Relaxed structures from a DFT study of a free-standing (100) film of 8 cation layers cut from tetragonal (P42/nmc) ZrO2; indexed on a 3.6 × 3.6 × 5.2 Å cell, at -3% biaxial strain, bare

They can include metastable forms, forms that only their symmetry keeps from distorting, and reference structures, such as a clean host or a free molecule. Many lattices were held, and may come from another functional. Learned potentials proposed many of the starting structures, and made any amorphous part.

A bulk crystal (ZrO2), relaxed in r2SCAN+rVV10 with the lattice of the film's plane held:
{"group": "Pmmn", "origin": 2, "cell": {"a": 3.487, "b": 3.683, "c": 5.048}, "sites": [["O", "2b", 0.25, 0.75, 0.0356], ["O", "2b", 0.25, 0.75, 0.5426], ["Zr", "2a", 0.25, 0.25, 0.7474]]}

A film (32 O and 16 Zr atoms), relaxed in r2SCAN+rVV10:
48
Lattice="5.0477 0 0 0 6.9738 0 0 0 27.3" pbc="T T F"
O 0.545 1.74 6.983
O 0.545 5.227 6.983
O 2.988 1.742 7.057
O 2.988 5.228 7.057
Zr 1.705 3.484 7.349
Zr 1.705 6.971 7.349
Zr 4.275 1.741 8.637
Zr 4.275 5.228 8.637
O 0.382 3.484 8.886
O 0.382 6.971 8.886
O 2.922 3.485 8.979
O 2.922 6.972 8.979
O 3.777 1.742 10.786
O 3.777 5.228 10.786
O 1.256 1.741 10.894
O 1.256 5.228 10.894
Zr 2.317 3.484 11.051
Zr 2.317 6.971 11.051
Zr 4.906 1.742 12.537
Zr 4.906 5.229 12.537
O 0.938 3.485 12.715
O 3.466 3.485 12.74
O 0.938 6.972 12.715
O 3.466 6.972 12.739
O 1.588 1.742 14.585
O 4.108 1.742 14.562
O 1.588 5.229 14.585
O 4.108 5.229 14.562
Zr 2.668 3.485 14.764
Zr 2.668 6.972 14.764
Zr 0.209 1.742 16.25
Zr 0.209 5.229 16.25
O 1.271 3.486 16.406
O 1.271 6.973 16.406
O 3.797 3.486 16.515
O 3.797 6.972 16.515
O 4.653 1.742 18.321
O 4.653 5.229 18.321
O 2.145 1.742 18.414
O 2.145 5.229 18.414
Zr 3.301 3.485 18.663
Zr 3.301 6.972 18.663
Zr 0.823 1.743 19.951
Zr 0.823 5.229 19.951
O 4.589 3.485 20.243
O 4.589 6.972 20.243
O 1.984 0 20.317
O 1.984 3.486 20.317

A film (32 O and 16 Zr atoms), relaxed in r2SCAN+rVV10:
48
Lattice="5.0477 0 0 0 6.9738 0 0 0 29.2" pbc="T T F"
O 1.955 4.949 7.003
O 3.942 1.423 7.641
O 1.522 1.653 7.751
Zr 2.717 3.353 7.929
Zr 2.68 6.684 7.912
O 4.059 5.102 8.148
O 1.196 6.524 9.215
Zr 0.201 1.515 9.256
O 1.371 3.59 9.552
O 3.87 3.091 9.757
Zr 4.934 5.071 9.921
O 3.787 0.013 9.969
O 1.412 1.425 11.024
Zr 2.377 3.279 11.438
O 3.774 4.934 11.661
O 1.277 5.332 11.651
Zr 2.668 6.948 11.782
O 3.64 1.838 12.203
O 1.101 3.189 13.032
Zr 0.157 5.13 13.416
O 1.258 0.203 13.567
O 3.778 6.702 13.621
Zr 4.879 1.756 13.83
O 3.921 3.681 14.18
O 1.397 5.026 15.019
Zr 2.356 6.951 15.368
O 3.784 1.528 15.633
O 1.256 2.006 15.577
Zr 2.682 3.577 15.785
O 3.626 5.518 16.168
O 1.118 6.869 16.997
Zr 0.146 1.758 17.417
O 3.803 3.376 17.549
O 1.252 3.771 17.539
Zr 4.902 5.428 17.762
O 3.937 0.309 18.176
O 1.263 1.721 19.233
Zr 2.412 3.638 19.279
O 1.347 5.617 19.441
O 3.896 5.117 19.646
Zr 2.727 0.219 19.944
O 3.72 2.186 19.988
O 1.537 3.607 21.052
Zr 0.16 2.025 21.287
Zr 0.195 5.356 21.271
O 4.049 0.083 21.449
O 1.42 0.311 21.559
O 4.482 3.761 22.197
